Relaxed surfaces of SnMg2Cu (F-43m)

Miller indices refer to the conventional cell with roughly a = 6.5 Å. A slab's termination, or an adsorbate's site, needn't be the most stable one. Unless it was free, the lattice is the bulk crystal's, which may come from another functional.

A (311) slab (14 Cu, 28 Mg and 14 Sn atoms), relaxed in r2SCAN+rVV10 with the first 22 atoms held:
56
Lattice="8.2221 0 0 2.7407 9.0898 0 0 0 28.4889" pbc="T T F"
Sn 0 0 11.714
Sn 1.37 4.545 11.714
Cu 5.481 0.826 12.22
Cu 6.852 5.371 12.22
Mg 2.741 1.653 12.726
Mg 4.111 6.198 12.726
Mg 8.222 2.479 13.232
Mg 9.592 7.024 13.232
Sn 5.481 3.305 13.738
Sn 6.852 7.85 13.738
Cu 2.741 4.132 14.244
Cu 4.111 8.677 14.244
Mg 6.852 0.413 14.751
Mg 8.222 4.958 14.751
Mg 4.111 1.24 15.257
Mg 5.481 5.784 15.257
Sn 1.37 2.066 15.763
Sn 2.741 6.611 15.763
Cu 6.852 2.892 16.269
Cu 8.222 7.437 16.269
Mg 4.111 3.719 16.775
Mg 5.481 8.263 16.775
Mg 4.207 6.004 7.423
Mg 7.21 5.276 7.626
Sn 7.873 2.415 7.887
Sn 9.624 6.977 7.862
Sn 3.069 1.483 7.985
Cu 5.293 3.467 8.436
Cu 6.255 7.807 8.457
Mg 1.924 4.207 8.704
Mg 3.497 8.831 8.679
Mg 5.786 0.621 9.024
Sn 5.32 5.791 10.104
Cu 1.404 2.009 10.379
Cu 2.678 6.588 10.394
Mg 8.178 6.967 10.432
Mg 4.066 2.839 10.585
Mg 7.034 3.174 10.568
Mg 5.96 8.95 10.691
Sn 5.577 0.965 17.632
Sn 6.929 5.367 17.624
Cu 4.295 6.099 17.907
Mg 2.594 8.427 17.904
Cu 2.828 1.623 17.966
Mg 1.732 5.158 18.138
Mg 8.255 2.526 18.43
Mg 8.255 7.609 19.282
Sn 1.635 0.215 20.048
Cu 7.065 0.635 20.001
Sn 4.017 4.246 19.962
Cu 8.125 5.07 19.963
Mg 5.771 6.498 20.347
Mg 4.377 1.242 20.36
Mg 2.609 6.823 20.482
Mg 1.528 3.21 20.855
Mg 6.619 3.204 20.912

A (311) slab (7 Cu, 14 Mg and 7 Sn atoms), relaxed in r2SCAN+rVV10 with the first 10 atoms held:
28
Lattice="4.747 0 0 -2.3735 7.872 0 0 0 27.9829" pbc="T T F"
Sn 0 0 11.714
Cu 2.374 5.009 12.22
Mg 2.374 2.147 12.726
Mg 0 7.156 13.232
Sn 0 4.294 13.738
Cu 0 1.431 14.244
Mg 2.374 6.441 14.751
Mg 2.374 3.578 15.257
Sn 2.374 0.716 15.763
Cu 0 5.725 16.269
Mg 2.374 2.392 7.361
Mg 2.374 5.614 7.613
Sn 0 7.327 7.787
Cu 0 3.625 8.473
Mg 0 0.876 8.669
Sn 2.374 3.768 9.923
Cu 2.374 0.885 10.32
Mg 0 5.895 10.367
Mg 0 2.813 11.108
Mg 0 3.223 17.058
Mg 0 0.26 17.642
Sn 2.374 5.186 17.559
Cu 2.374 2.324 17.911
Mg 0 5.508 19.463
Cu 2.374 6.649 19.833
Sn 0 2.225 19.89
Mg 2.374 0.448 20.061
Mg 2.374 3.922 20.392
